Relaxed structures from a DFT study of one HF molecule in hydrogenated amorphous silicon nitride (SiN:H) with 20% H (modelled as Si44N62H26)

They can include metastable forms, forms that only their symmetry keeps from distorting, and reference structures, such as a clean host or a free molecule. Many lattices were held, and may come from another functional. Learned potentials proposed many of the starting structures, and made any amorphous part.

A cell of the film with one added HF (1 F, 27 H, 62 N and 44 Si atoms), relaxed in r2SCAN+rVV10:
134
Lattice="11.4759 -0.229 0.0506 -0.2291 11.1888 0.0693 0.0506 0.0698 11.2441" pbc="T T T"
N 0.901 3.963 0.104
Si 1.248 8.434 0.072
N 10.557 1.545 0.295
H 2.938 1.765 0.288
Si 6.791 8.457 0.325
N 8.252 9.412 0.333
N 1.106 6.784 0.505
N 5.528 9.648 0.536
H 0.142 9.252 0.611
H 8.776 3.956 0.682
N 2.78 8.983 0.698
N 9.779 4.12 0.795
N 2.582 1.913 1.229
H 6.095 6.572 1.404
Si 1.489 3.225 1.536
N 6.606 7.414 1.648
H 5.003 1.133 1.669
Si 10.393 1.189 1.937
Si 8.768 9.7 2.022
Si 1.238 6.268 2.132
N 4.635 0.363 2.235
Si 5.474 10.146 2.24
Si 9.9 4.864 2.345
N 1.963 4.685 2.358
Si 2.81 8.992 2.433
N 10.252 10.633 2.35
Si 2.919 0.754 2.477
H 9.074 1.593 2.481
N 0.213 2.368 2.5
N 8.282 5.542 2.656
N 11.069 6.124 2.705
N 9.057 8.173 2.732
N 1.791 10.416 2.788
H 4.834 6.337 2.895
Si 7.71 7.145 2.888
N 7.181 10.209 2.856
H 2.713 4.648 3.043
N 2.201 7.44 2.967
N 4.465 8.988 3.068
Si 0.116 10.404 3.438
Si 10.281 7.373 3.642
N 2.459 1.795 3.81
Si 5.131 7.503 3.764
N 9.791 3.954 3.903
Si 0.779 2.005 4.044
H 4.744 0.843 4.222
Si 8.547 5.072 4.264
N 6.775 7.44 4.345
N 11.149 8.693 4.345
H 7.396 1.713 4.541
N 0.349 0.424 4.633
Si 2.541 7.21 4.622
Si 7.406 10.617 4.584
N 6.867 0.897 4.843
H 5.093 4.559 4.943
N 9.438 6.46 4.869
N 9.214 -0.11 4.982
H 7.452 4.445 4.96
N 4.172 7.083 5.133
H 9.678 10.341 5.085
N 4.425 0.802 5.192
N 0.466 3.21 5.262
N 1.778 5.828 5.309
N 2.046 8.691 5.346
Si 3.038 1.652 5.402
H 5.875 5.298 5.356
Si 10.293 3.558 5.498
Si 1.752 4.187 5.849
N 3.216 3.293 5.902
Si 0.433 8.775 5.867
N 6.944 9.576 5.934
H 2.725 9.052 6.01
Si 5.767 1.152 6.139
N 8.947 2.605 6.06
F 6.389 5.758 6.119
Si 7.052 7.854 6.097
Si 9.218 0.943 6.34
Si 4.736 3.932 6.312
Si 0.552 0.335 6.36
Si 9.873 6.405 6.516
N 2.054 1.036 6.643
N 6.019 2.827 6.616
N -0.054 7.364 6.737
Si 4.327 6.839 6.829
N 10.321 4.725 6.857
Si 1.373 6.446 6.884
N 8.47 7.276 7.026
Si 7.697 3.276 7.108
N 0.283 9.937 7.071
N 10.713 0.863 7.176
H 7.764 4.717 7.159
N 7.955 0.62 7.441
N 4.281 5.171 7.431
N 5.717 7.705 7.353
N 5.491 0.055 7.505
N 1.412 4.742 7.534
N 2.77 7.309 7.489
Si 6.773 10.394 7.47
H 2.28 1.318 7.593
H 8.356 7.51 8.012
Si 11.179 4.289 8.357
Si 2.963 4.805 8.532
H 4.376 2.014 8.716
N 7.991 2.879 8.758
Si 0.191 9.706 8.804
Si 10.787 1.049 8.877
N 7.162 9.488 8.9
Si 5.043 0.741 9.042
Si 5.927 8.204 8.972
Si 7.914 1.227 9.079
H 3.115 3.464 9.107
N 10.901 2.77 9.21
Si 2.792 7.649 9.153
N 0.591 0.181 9.295
H 7.805 3.601 9.443
N 10.1 8.938 9.399
N 9.302 0.347 9.616
N 11.227 5.403 9.578
H 10.064 7.932 9.596
N 4.285 8.421 9.599
N 1.409 8.66 9.579
N 2.608 5.971 9.739
H 2.762 11.137 9.812
Si 8.707 9.836 9.894
N 6.497 0.93 9.976
N 6.742 7.395 10.247
N 3.726 11.094 10.152
H 0.77 0.266 10.3
Si 1.073 5.621 10.568
H 6.363 6.504 10.56
H 6.531 0.239 10.732
Si 10.871 3.222 10.946
Si 4.091 9.58 10.902
H 9.955 1.049 10.977

A cell of the film with one added HF (1 F, 27 H, 62 N and 44 Si atoms), relaxed in r2SCAN+rVV10:
134
Lattice="11.0636 -0.2972 -0.3035 -0.2843 11.68 0.162 -0.305 0.1654 11.3436" pbc="T T T"
N 9.338 0.936 0.158
Si 2.918 8.099 0.364
N 4.595 8.727 0.39
N 6.299 4.746 0.591
N 1.026 0.405 0.704
N 1.395 5.244 0.725
N 6.459 0.114 0.808
Si 4.86 0.995 0.915
N 10.382 3.441 0.989
Si 0.955 3.63 0.991
Si 1.722 10.702 1.004
Si 6.755 3.102 1.126
H 9.921 4.334 1.109
H 5.547 5.137 1.164
Si 10.512 8.129 1.222
H 9.163 8.671 1.427
Si 9.58 2.045 1.465
N 3.332 11.495 1.474
H 7.078 9.114 1.671
H 8.98 10.579 1.826
N 2.356 7.471 1.975
N 0.564 9.684 1.997
N 5.492 2.28 2.053
N 1.937 2.718 2.116
N 8.165 2.754 2.124
N 10.641 6.648 2.091
Si 4.948 8.755 2.11
Si 1.15 6.19 2.154
Si 1.186 1.166 2.295
N 6.457 9.419 2.436
H 7.73 5.388 2.495
Si 6.794 11.116 2.475
N 8.456 11.129 2.505
N 10.687 1.23 2.575
H 4.965 7.352 2.596
H 3.761 4.287 3.201
Si 3.257 11.217 3.157
N 8.39 5.222 3.26
H 7.82 8.194 3.275
N 3.746 9.502 3.265
Si 2.41 3.719 3.435
Si 9.505 6.503 3.44
Si 9.817 0.104 3.487
N 1.279 5.058 3.508
N 1.584 11.562 3.488
Si 2.631 8.166 3.577
Si 0.594 10.145 3.641
Si 5.833 1.745 3.699
Si 8.473 3.555 3.702
N 6.746 0.257 3.782
N 4.274 0.758 3.848
N 8.683 7.955 3.774
N 10.284 10.346 4.147
H 3.271 7.149 4.432
N 1.239 8.764 4.445
N 7.212 2.806 4.587
N 10.031 3.466 4.58
N 10.552 6.233 4.766
Si 9.132 9.224 4.818
H 4.509 9.519 4.78
N 9.214 0.793 4.939
N 2.369 2.756 4.871
Si 0.224 5.012 4.93
Si 3.572 1.542 5.136
Si 7.677 -0.01 5.24
H 4.862 3.493 5.265
N 5.024 2.488 5.364
H 6.899 9.426 5.422
N 7.748 9.998 5.44
Si 9.975 2.15 5.741
Si 0.305 7.915 5.671
F 4.862 9.519 5.69
N 10.128 8.597 6.06
Si 6.616 2.365 6.164
N 1.258 4.844 6.312
Si 1.83 3.25 6.445
N 3.283 0.636 6.548
H -0.081 11.533 6.467
N 6.857 0.644 6.653
H 2.735 11.334 6.676
H 9.021 2.459 6.839
N 0.464 2.287 6.869
N 1.379 7.512 6.896
H 1.819 10.002 6.854
H 6.791 3.32 7.26
N 3.26 3.173 7.469
Si 10.151 9.565 7.484
N -0.26 11.428 7.466
Si 1.563 5.98 7.564
H 7.859 9.166 7.658
Si 1.704 8.904 7.823
Si 3.519 1.498 7.989
N 3.267 5.978 8.039
Si 0.545 1.14 8.177
H 4.789 9.702 8.188
Si 6.316 0.059 8.324
N 8.607 9.513 8.25
Si 3.687 4.423 8.588
N 3.171 8.716 8.643
H 9.507 1.061 8.742
N 5.152 1.378 8.653
N 0.311 9.179 8.791
N 5.434 10.089 8.881
N 2.117 1.328 9.025
N 10.461 1.108 9.113
N 0.676 5.759 9.052
H -0.212 6.256 9.086
Si 3.651 7.171 9.223
N 5.265 4.245 9.258
H 3.175 9.443 9.369
N 7.591 0.028 9.532
N 5.291 7.151 9.793
Si 8.219 10.158 9.78
Si 5.324 2.612 9.909
N 2.662 4.206 9.934
H 7.443 5.65 9.889
H 0.138 2.974 10.215
Si 6.013 5.534 10.236
Si 2.368 2.536 10.319
Si 5.538 8.883 10.312
Si 0.032 9.418 10.422
Si 1.7 5.545 10.461
N 9.833 10.359 10.457
N 2.64 6.966 10.611
Si 10.405 0.367 10.698
H 10.562 6.84 10.742
N 7.18 9.136 10.76
N 3.964 2.121 10.94
N 6.716 2.504 10.886
N 10.367 7.817 10.923
Si 7.39 0.903 11.025
N 0.825 2.872 10.968
H 7.676 8.315 11.109
N 1.642 9.678 11.134

A cell of the film with one added HF (1 F, 27 H, 62 N and 44 Si atoms), relaxed in r2SCAN+rVV10:
134
Lattice="11.0636 -0.2972 -0.3035 -0.2843 11.68 0.162 -0.305 0.1654 11.3436" pbc="T T T"
N 9.338 0.926 0.162
Si 2.921 8.096 0.37
N 4.602 8.724 0.377
N 6.306 4.746 0.585
N 1.021 0.403 0.704
N 1.39 5.241 0.726
N 6.459 0.118 0.807
Si 4.858 1.007 0.916
N 10.381 3.432 0.98
Si 0.955 3.625 0.992
Si 1.729 10.704 1.01
Si 6.761 3.103 1.125
H 9.92 4.325 1.104
H 5.561 5.144 1.163
Si 10.51 8.124 1.226
H 9.156 8.661 1.423
Si 9.581 2.038 1.468
N 3.328 11.524 1.468
H 7.078 9.109 1.676
H 8.978 10.574 1.831
N 2.352 7.459 1.971
N 0.556 9.683 1.992
N 5.496 2.286 2.051
N 1.936 2.717 2.118
N 8.167 2.752 2.126
N 10.639 6.643 2.093
Si 4.938 8.765 2.11
Si 1.151 6.187 2.158
Si 1.191 1.163 2.296
N 6.453 9.421 2.435
H 7.708 5.395 2.526
Si 6.791 11.117 2.473
N 8.455 11.126 2.51
N 10.69 1.227 2.577
H 4.963 7.356 2.582
H 3.764 4.283 3.192
N 3.708 9.504 3.18
Si 3.269 11.206 3.153
N 8.389 5.217 3.269
H 7.827 8.19 3.267
Si 2.418 3.719 3.435
Si 9.506 6.497 3.442
Si 9.821 0.099 3.488
N 1.278 5.053 3.508
N 1.59 11.557 3.483
Si 2.651 8.174 3.571
Si 0.602 10.142 3.636
Si 5.828 1.751 3.701
Si 8.469 3.551 3.707
N 6.744 0.257 3.782
N 4.275 0.761 3.844
N 8.687 7.953 3.773
N 10.292 10.343 4.147
H 3.28 7.154 4.426
N 1.246 8.762 4.441
N 7.214 2.794 4.589
N 10.03 3.46 4.583
N 10.555 6.228 4.768
Si 9.14 9.222 4.813
N 9.221 0.781 4.947
N 2.365 2.751 4.87
Si 0.224 5.005 4.926
Si 3.576 1.543 5.134
Si 7.677 -0.008 5.234
H 6.906 9.414 5.245
H 4.856 3.509 5.321
N 5.018 2.493 5.372
N 7.733 9.987 5.42
Si 9.975 2.145 5.745
Si 0.311 7.913 5.66
F 4.761 5.529 5.838
N 10.134 8.596 6.058
Si 6.607 2.366 6.164
N 1.258 4.835 6.313
Si 1.833 3.24 6.444
N 3.288 0.629 6.547
H -0.092 11.539 6.473
H 4.217 5.859 6.569
N 6.854 0.633 6.65
H 2.568 11.39 6.684
H 9.023 2.451 6.845
N 0.465 2.281 6.873
N 1.382 7.502 6.891
H 1.818 9.987 6.851
H 6.801 3.308 7.267
N 3.257 3.169 7.476
Si 10.157 9.559 7.486
N -0.245 11.42 7.475
Si 1.545 5.969 7.56
H 7.863 9.171 7.64
Si 1.696 8.892 7.824
Si 3.521 1.494 7.989
N 3.285 5.975 8.009
Si 0.546 1.139 8.184
N 8.607 9.516 8.239
H 4.746 9.725 8.224
Si 6.32 0.061 8.324
Si 3.692 4.408 8.594
N 3.176 8.708 8.629
N 5.156 1.378 8.65
H 9.508 1.082 8.753
N 0.311 9.165 8.795
N 5.431 10.095 8.886
N 2.12 1.325 9.027
N 10.463 1.11 9.123
N 0.677 5.762 9.053
H -0.183 6.307 9.088
Si 3.656 7.17 9.23
N 5.271 4.244 9.253
H 3.17 9.43 9.363
N 7.596 0.027 9.529
N 5.295 7.146 9.783
Si 8.221 10.155 9.773
Si 5.333 2.611 9.906
N 2.664 4.218 9.929
H 7.449 5.649 9.879
H 0.13 2.925 10.225
Si 6.021 5.53 10.232
Si 2.375 2.539 10.316
Si 5.537 8.882 10.319
Si 0.036 9.412 10.429
N 9.834 10.352 10.449
Si 1.694 5.542 10.469
N 2.636 6.965 10.602
Si 10.401 0.354 10.703
H 10.559 6.832 10.75
N 7.183 9.132 10.75
N 3.971 2.134 10.933
N 6.724 2.505 10.883
N 10.369 7.811 10.925
Si 7.39 0.9 11.025
N 0.839 2.88 10.964
H 7.681 8.316 11.109
N 1.647 9.677 11.136

A cell of the film with one added HF (1 F, 27 H, 62 N and 44 Si atoms), relaxed in r2SCAN+rVV10:
134
Lattice="11.0636 -0.2972 -0.3035 -0.2843 11.68 0.162 -0.305 0.1654 11.3436" pbc="T T T"
N 9.348 0.952 0.131
Si 2.923 8.102 0.349
N 4.601 8.738 0.355
N 6.321 4.764 0.565
N 1.028 0.408 0.683
N 1.39 5.245 0.687
N 6.47 0.129 0.778
H 9.906 4.273 0.788
Si 4.865 1.01 0.886
N 10.427 3.445 1.045
Si 0.982 3.625 0.966
Si 1.732 10.708 0.99
Si 6.761 3.115 1.096
H 5.588 5.173 1.151
Si 10.505 8.128 1.196
H 9.151 8.664 1.395
N 3.336 11.529 1.445
Si 9.597 2.045 1.451
H 7.075 9.118 1.631
H 8.991 10.593 1.793
N 2.345 7.461 1.948
N 5.505 2.291 2.024
N 0.551 9.685 1.967
N 1.952 2.72 2.095
N 8.179 2.779 2.088
Si 1.144 6.185 2.124
N 10.62 6.635 2.058
Si 4.943 8.769 2.086
Si 1.203 1.166 2.273
H 7.778 5.356 2.433
N 6.462 9.425 2.402
Si 6.801 11.12 2.441
N 8.465 11.14 2.474
N 10.702 1.232 2.557
H 4.967 7.359 2.553
Si 3.277 11.207 3.129
H 3.773 4.298 3.169
H 7.827 8.206 3.242
N 3.71 9.505 3.157
N 8.318 5.248 3.302
Si 2.426 3.733 3.409
Si 9.509 6.511 3.416
Si 9.829 0.102 3.461
N 1.29 5.068 3.485
Si 2.656 8.17 3.549
N 1.597 11.556 3.457
Si 0.605 10.141 3.611
Si 5.837 1.748 3.669
Si 8.486 3.538 3.676
N 8.684 7.96 3.75
N 6.753 0.258 3.751
N 4.282 0.764 3.819
N 10.295 10.344 4.12
H 6.991 5.644 4.372
H 3.291 7.153 4.406
N 1.247 8.76 4.414
N 7.237 2.785 4.557
N 10.039 3.469 4.551
N 10.551 6.235 4.742
N 2.376 2.766 4.842
Si 9.142 9.228 4.792
N 9.23 0.786 4.918
Si 0.235 5.017 4.901
F 6.177 5.786 4.874
Si 3.586 1.559 5.102
Si 7.684 -0.001 5.206
H 4.902 3.521 5.217
H 6.91 9.414 5.245
N 5.037 2.508 5.324
N 7.737 9.995 5.395
Si 0.312 7.921 5.641
Si 9.988 2.15 5.715
N 10.133 8.603 6.036
Si 6.622 2.374 6.132
N 1.262 4.85 6.287
Si 1.845 3.26 6.417
H -0.08 11.544 6.442
N 3.307 0.648 6.517
N 6.86 0.646 6.62
H 2.619 11.395 6.653
N 0.479 2.291 6.84
H 9.036 2.46 6.813
H 1.823 10.002 6.825
N 1.378 7.518 6.872
H 6.81 3.326 7.228
N 3.275 3.19 7.439
N -0.243 11.434 7.443
Si 1.569 5.986 7.537
Si 10.16 9.573 7.46
H 7.868 9.172 7.624
Si 1.703 8.908 7.8
Si 3.535 1.517 7.957
N 3.273 5.995 8.01
Si 0.559 1.149 8.152
N 8.611 9.532 8.215
H 4.733 9.751 8.212
Si 6.325 0.076 8.3
N 5.169 1.401 8.619
Si 3.703 4.442 8.554
N 3.175 8.731 8.618
H 9.522 1.07 8.717
N 0.316 9.187 8.771
N 5.43 10.115 8.864
N 2.134 1.339 8.992
N 0.679 5.763 9.023
N 10.475 1.117 9.09
H -0.202 6.272 9.056
N 5.279 4.264 9.23
Si 3.656 7.182 9.199
H 3.146 9.439 9.364
N 7.604 0.045 9.502
Si 8.225 10.17 9.749
N 5.296 7.164 9.765
Si 5.34 2.631 9.878
N 2.677 4.221 9.9
H 7.454 5.674 9.858
H 0.153 2.954 10.189
Si 6.024 5.553 10.205
Si 2.388 2.55 10.283
Si 5.535 8.896 10.295
Si 1.707 5.552 10.43
Si 0.038 9.428 10.405
N 9.837 10.368 10.429
N 2.64 6.978 10.582
Si 10.414 0.373 10.675
H 10.583 6.85 10.712
N 7.184 9.149 10.725
N 3.982 2.139 10.906
N 6.731 2.522 10.857
N 0.849 2.877 10.937
N 10.367 7.822 10.895
Si 7.399 0.917 10.997
H 7.681 8.328 11.074
N 1.648 9.685 11.115

A cell of the film with one added HF (1 F, 27 H, 62 N and 44 Si atoms), relaxed in r2SCAN+rVV10:
134
Lattice="11.0636 -0.2972 -0.3035 -0.2843 11.68 0.162 -0.305 0.1654 11.3436" pbc="T T T"
H 7.946 8.214 -0.089
N 9.314 0.912 0.178
H 9.881 4.018 0.39
Si 2.913 8.1 0.395
N 4.588 8.729 0.417
N 6.22 4.661 0.56
N 0.995 0.415 0.727
N 1.368 5.236 0.737
N 6.433 0.115 0.826
Si 4.835 1 0.926
N 10.38 3.419 1.046
Si 0.959 3.613 1.006
Si 1.72 10.718 1.015
Si 6.721 3.078 1.135
H 5.613 5.17 1.204
Si 10.52 8.16 1.244
Si 9.563 2.006 1.492
F 7.296 6.951 1.509
H 9.187 8.723 1.484
N 3.295 11.533 1.492
H 7.077 9.058 1.844
H 8.942 10.579 1.857
N 2.343 7.456 1.993
N 0.581 9.701 2.015
N 5.463 2.27 2.071
N 8.14 2.719 2.136
H 8.828 4.936 2.101
H 7.479 6.181 2.093
N 10.657 6.685 2.117
N 1.912 2.719 2.151
Si 1.14 6.187 2.169
Si 4.918 8.767 2.152
Si 1.17 1.163 2.324
N 6.409 9.449 2.519
Si 6.762 11.131 2.5
N 8.426 11.147 2.528
N 10.671 1.232 2.611
H 4.915 7.371 2.645
N 8.489 5.193 3.038
H 3.742 4.286 3.229
N 3.673 9.514 3.208
Si 3.237 11.207 3.176
H 7.818 8.14 3.294
Si 9.539 6.523 3.445
Si 9.796 0.097 3.513
Si 2.39 3.724 3.465
N 1.258 5.059 3.53
N 1.565 11.576 3.531
Si 2.627 8.179 3.591
Si 5.792 1.749 3.716
Si 8.457 3.539 3.702
Si 0.589 10.149 3.662
N 6.732 0.283 3.812
N 8.645 7.911 3.848
N 4.252 0.758 3.864
N 10.255 10.327 4.148
H 3.254 7.162 4.457
N 1.223 8.766 4.466
N 7.185 2.856 4.605
N 10.003 3.465 4.609
N 10.538 6.234 4.798
Si 9.113 9.213 4.846
N 2.348 2.755 4.896
N 9.204 0.786 4.972
Si 0.207 5.011 4.952
Si 3.545 1.531 5.151
H 6.876 9.435 5.209
Si 7.661 -0.006 5.259
H 4.835 3.48 5.29
N 5.004 2.475 5.385
N 7.704 9.988 5.436
Si 0.297 7.922 5.694
Si 9.959 2.149 5.772
N 10.118 8.606 6.086
Si 6.599 2.371 6.18
N 1.243 4.843 6.332
Si 1.819 3.252 6.471
H -0.103 11.55 6.503
N 3.269 0.629 6.569
N 6.845 0.644 6.667
H 2.555 11.387 6.717
N 0.448 2.291 6.9
H 9.002 2.453 6.87
N 1.365 7.511 6.919
H 1.803 9.994 6.872
H 6.774 3.32 7.281
N 3.253 3.182 7.486
Si 10.143 9.567 7.513
N -0.263 11.432 7.503
Si 1.558 5.978 7.582
H 7.85 9.174 7.655
Si 1.691 8.899 7.848
Si 3.514 1.506 8.002
N 3.266 5.99 8.046
Si 0.539 1.148 8.21
Si 6.305 0.058 8.345
N 8.591 9.521 8.256
H 4.738 9.717 8.255
Si 3.703 4.438 8.593
N 5.147 1.383 8.656
N 3.165 8.722 8.657
H 9.502 1.109 8.789
N 0.3 9.174 8.814
N 5.424 10.093 8.912
N 2.114 1.339 9.04
N 0.674 5.746 9.069
H -0.207 6.256 9.106
N 10.458 1.116 9.158
N 5.29 4.244 9.235
Si 3.64 7.173 9.248
H 3.154 9.439 9.395
N 7.587 0.03 9.539
N 5.276 7.146 9.82
Si 8.199 10.146 9.793
Si 5.331 2.619 9.912
H 7.436 5.665 9.927
N 2.704 4.234 9.957
Si 2.388 2.563 10.321
H 0.112 2.796 10.266
Si 6.001 5.528 10.253
Si 5.528 8.875 10.365
Si 0.03 9.413 10.445
Si 1.697 5.539 10.48
N 9.819 10.344 10.466
N 2.614 6.979 10.624
Si 10.375 0.334 10.728
H 10.586 6.847 10.797
N 7.168 9.15 10.784
N 3.972 2.126 10.94
N 6.718 2.491 10.893
Si 7.366 0.885 11.038
N 0.863 2.912 10.959
N 10.357 7.821 10.95
N 1.638 9.687 11.149
